Relaxed structures: R-3m CdCl2(0001) on Fd-3m Ge(100)

6 cells of CdCl2(0001) on 5 of Ge(100), with [1-210] along [011]; the film is strained by +4.2% and +0.2% in the plane and −2.1% along its normal. The learned potential PET-MAD placed the film on the substrate, for up to three pairs of terminations. DFT then relaxed up to 6 Å on each side of the interface, with the rest of the substrate held and the rest of the film rigid, and the same atoms of each slab alone.

The interface (24 Cd, 48 Cl, 80 Ge and 10 H atoms), relaxed in r2SCAN+rVV10:
162
Lattice="4.0008 0 0 0 20.004 0 0 0 60.48" pbc="T T F"
H 1.194 2.016 7.795
H 2.812 2.007 7.8
H 1.194 6.016 7.795
H 2.812 6.008 7.8
H 1.194 10.017 7.795
H 2.812 10.009 7.8
H 1.194 14.018 7.795
H 2.812 14.01 7.8
H 1.194 18.019 7.795
H 2.812 18.011 7.8
Ge 0.005 2.009 8.739
Ge 0.005 6.01 8.739
Ge 0.005 10.011 8.739
Ge 0.005 14.011 8.739
Ge 0.005 18.012 8.739
Ge 0.003 0.008 10.117
Ge 0.003 4.009 10.117
Ge 0.003 8.01 10.117
Ge 0.003 12.011 10.117
Ge 0.003 16.012 10.117
Ge 2.004 0.005 11.526
Ge 2.004 4.005 11.526
Ge 2.004 8.006 11.526
Ge 2.004 12.007 11.526
Ge 2.004 16.008 11.526
Ge 2.001 2.005 12.947
Ge 2.001 6.005 12.947
Ge 2.001 10.006 12.947
Ge 2.001 14.007 12.947
Ge 2.001 18.008 12.947
Ge 0 2 14.363
Ge 0 6.001 14.363
Ge 0 10.002 14.363
Ge 0 14.003 14.363
Ge 0 18.004 14.363
Ge 0 0 15.778
Ge 0 4.001 15.778
Ge 0 8.002 15.778
Ge 0 12.002 15.778
Ge 0 16.003 15.778
Ge 2 0 17.192
Ge 2 4.001 17.192
Ge 2 8.002 17.192
Ge 2 12.002 17.192
Ge 2 16.003 17.192
Ge 2 2 18.607
Ge 2 6.001 18.607
Ge 2 10.002 18.607
Ge 2 14.003 18.607
Ge 2 18.004 18.607
Ge 0 2 20.021
Ge 0 6.001 20.021
Ge 0 10.002 20.021
Ge 0 14.003 20.021
Ge 0 18.004 20.021
Ge 0 0 21.436
Ge 0 4.001 21.436
Ge 0 8.002 21.436
Ge 0 12.002 21.436
Ge 0 16.003 21.436
Ge 2 0 22.85
Ge 2 4.001 22.85
Ge 2 8.002 22.85
Ge 2 12.002 22.85
Ge 2 16.003 22.85
Ge 2 2 24.265
Ge 2 6.001 24.265
Ge 2 10.002 24.265
Ge 2 14.003 24.265
Ge 2 18.004 24.265
Ge 0 1.996 25.686
Ge 4 6.002 25.69
Ge 4 9.999 25.69
Ge 0 14.005 25.685
Ge 0.001 18.003 25.687
Ge 3.998 3.994 27.11
Ge 3.986 8 27.128
Ge 3.995 12.007 27.111
Ge 0.009 16.004 27.114
Ge 0.005 20.001 27.114
Ge 1.994 3.999 28.574
Ge 2.012 7.998 28.603
Ge 1.99 11.995 28.572
Ge 2.014 15.996 28.58
Ge 2.008 20.001 28.581
Ge 1.232 5.99 29.845
Ge 2.721 2.005 29.865
Ge 1.245 10.004 29.854
Ge 2.711 13.986 29.869
Ge 1.273 17.997 29.86
Cl 1.003 1.309 32.784
Cl 2.951 4.667 32.783
Cl 0.97 7.984 32.832
Cl 2.953 11.342 32.77
Cl 1.004 14.702 32.775
Cl 2.934 18.006 32.799
Cd 2.973 0.228 34.2
Cd 0.967 3.556 34.162
Cd 2.966 6.886 34.226
Cd 0.961 10.233 34.172
Cd 2.982 13.569 34.153
Cd 0.963 16.902 34.206
Cl 0.966 12.47 35.546
Cl 2.982 2.459 35.563
Cl 0.961 5.763 35.589
Cl 2.967 9.137 35.576
Cl 2.983 15.786 35.572
Cl 0.952 19.13 35.587
Cl 2.968 0.152 38.479
Cl 0.968 3.486 38.479
Cl 2.968 6.82 38.479
Cl 0.968 10.154 38.479
Cl 2.968 13.488 38.479
Cl 0.968 16.822 38.479
Cd 2.968 2.379 39.875
Cd 0.968 5.713 39.875
Cd 2.968 9.047 39.875
Cd 0.968 12.381 39.875
Cd 2.968 15.715 39.875
Cd 0.968 19.049 39.875
Cl 0.968 1.272 41.271
Cl 2.968 4.606 41.271
Cl 0.968 7.94 41.271
Cl 2.968 11.274 41.271
Cl 0.968 14.608 41.271
Cl 2.968 17.942 41.271
Cl 2.968 2.374 44.151
Cl 0.968 5.708 44.151
Cl 2.968 9.043 44.151
Cl 0.968 12.376 44.151
Cl 2.968 15.71 44.151
Cl 0.968 19.044 44.151
Cd 0.968 1.268 45.547
Cd 2.968 4.602 45.547
Cd 0.968 7.936 45.547
Cd 2.968 11.27 45.547
Cd 0.968 14.604 45.547
Cd 2.968 17.938 45.547
Cl 2.968 0.161 46.943
Cl 0.968 3.495 46.943
Cl 2.968 6.829 46.943
Cl 0.968 10.163 46.943
Cl 2.968 13.497 46.943
Cl 0.968 16.831 46.943
Cl 0.96 1.194 49.89
Cl 2.961 4.528 49.89
Cl 0.96 7.862 49.89
Cl 2.961 11.196 49.89
Cl 0.96 14.53 49.89
Cl 2.961 17.864 49.89
Cd 2.961 0.088 51.282
Cd 0.96 3.422 51.282
Cd 2.961 6.756 51.282
Cd 0.96 10.09 51.282
Cd 2.961 13.424 51.282
Cd 0.96 16.758 51.282
Cl 2.96 2.309 52.678
Cl 0.96 5.643 52.678
Cl 2.96 8.977 52.678
Cl 0.96 12.311 52.678
Cl 2.96 15.645 52.678
Cl 0.96 18.979 52.678

The strained slab of R-3m CdCl2(0001) alone (24 Cd and 48 Cl atoms), relaxed in r2SCAN+rVV10:
72
Lattice="4.0008 0 0 0 20.004 0 0 0 33.6" pbc="T T F"
Cl 0.965 1.334 6.833
Cl 2.965 4.668 6.833
Cl 0.965 8.002 6.833
Cl 2.965 11.336 6.833
Cl 0.965 14.67 6.833
Cl 2.965 18.004 6.833
Cd 2.967 0.223 8.234
Cd 0.967 3.557 8.234
Cd 2.967 6.891 8.234
Cd 0.967 10.225 8.234
Cd 2.967 13.559 8.234
Cd 0.967 16.893 8.234
Cl 2.966 2.447 9.626
Cl 0.966 5.781 9.626
Cl 2.966 9.115 9.626
Cl 0.966 12.449 9.626
Cl 2.966 15.783 9.626
Cl 0.966 19.117 9.626
Cl 2.968 0.149 12.567
Cl 0.967 3.483 12.567
Cl 2.968 6.817 12.567
Cl 0.967 10.151 12.567
Cl 2.968 13.485 12.567
Cl 0.967 16.819 12.567
Cd 2.967 2.376 13.964
Cd 0.967 5.71 13.964
Cd 2.967 9.044 13.964
Cd 0.967 12.378 13.964
Cd 2.967 15.712 13.964
Cd 0.967 19.046 13.964
Cl 0.967 1.269 15.36
Cl 2.967 4.603 15.36
Cl 0.967 7.937 15.36
Cl 2.967 11.271 15.36
Cl 0.967 14.605 15.36
Cl 2.967 17.939 15.36
Cl 2.968 2.371 18.239
Cl 0.967 5.705 18.239
Cl 2.968 9.039 18.239
Cl 0.967 12.373 18.239
Cl 2.968 15.707 18.239
Cl 0.967 19.041 18.239
Cd 0.967 1.265 19.636
Cd 2.967 4.599 19.636
Cd 0.967 7.933 19.636
Cd 2.967 11.267 19.636
Cd 0.967 14.601 19.636
Cd 2.967 17.935 19.636
Cl 2.967 0.158 21.032
Cl 0.967 3.492 21.032
Cl 2.967 6.826 21.032
Cl 0.967 10.16 21.032
Cl 2.967 13.494 21.032
Cl 0.967 16.828 21.032
Cl 0.96 1.191 23.978
Cl 2.96 4.525 23.978
Cl 0.96 7.859 23.978
Cl 2.96 11.193 23.978
Cl 0.96 14.527 23.978
Cl 2.96 17.861 23.978
Cd 2.96 0.085 25.37
Cd 0.959 3.419 25.37
Cd 2.96 6.753 25.37
Cd 0.959 10.087 25.37
Cd 2.96 13.421 25.37
Cd 0.959 16.755 25.37
Cl 2.96 2.306 26.767
Cl 0.959 5.64 26.767
Cl 2.96 8.974 26.767
Cl 0.959 12.308 26.767
Cl 2.96 15.642 26.767
Cl 0.959 18.976 26.767
